Relaxed structures from a DFT study of gaseous Ir(C4H6); name: (butadiene)iridium

They can include metastable forms and fragments. An ion may have rearranged or come apart. Learned potentials proposed many of the starting structures.

The neutral form of Ir(C4H6) (4 C, 6 H and 1 Ir atoms, doublet), relaxed in ωB97X-D3(BJ):
11
pbc="F F F"
Ir 0.699 0.812 -1.138
C -1.225 0.442 -0.629
C -0.563 0.617 0.665
C 0.608 -0.105 0.871
C 1.056 -0.961 -0.228
H -1.963 1.202 -0.881
H -1.544 -0.554 -0.932
H -0.816 1.433 1.334
H 1.258 0.153 1.7
H 0.397 -1.747 -0.592
H 2.092 -1.292 -0.169

The cation of Ir(C4H6) (4 C, 6 H and 1 Ir atoms, charge +1, singlet), relaxed in ωB97X-D3(BJ):
11
pbc="F F F"
Ir 0.721 0.878 -0.976
C -1.252 0.41 -0.61
C -0.569 0.647 0.632
C 0.637 -0.098 0.852
C 1.033 -1.002 -0.193
H -1.984 1.155 -0.912
H -1.48 -0.596 -0.948
H -0.804 1.484 1.28
H 1.297 0.185 1.665
H 0.336 -1.718 -0.616
H 2.064 -1.345 -0.174

The anion of Ir(C4H6) (4 C, 6 H and 1 Ir atoms, charge -1, singlet), relaxed in ωB97X-D3(BJ):
11
pbc="F F F"
Ir 0.127 -0.36 -1.909
C -1.128 0.623 -0.702
C -0.616 0.496 0.715
C 0.504 -0.192 0.919
C 1.195 -0.804 -0.278
H -1.207 1.692 -0.973
H -2.156 0.217 -0.761
H -1.156 0.959 1.545
H 0.92 -0.314 1.923
H 1.287 -1.897 -0.133
H 2.23 -0.418 -0.347
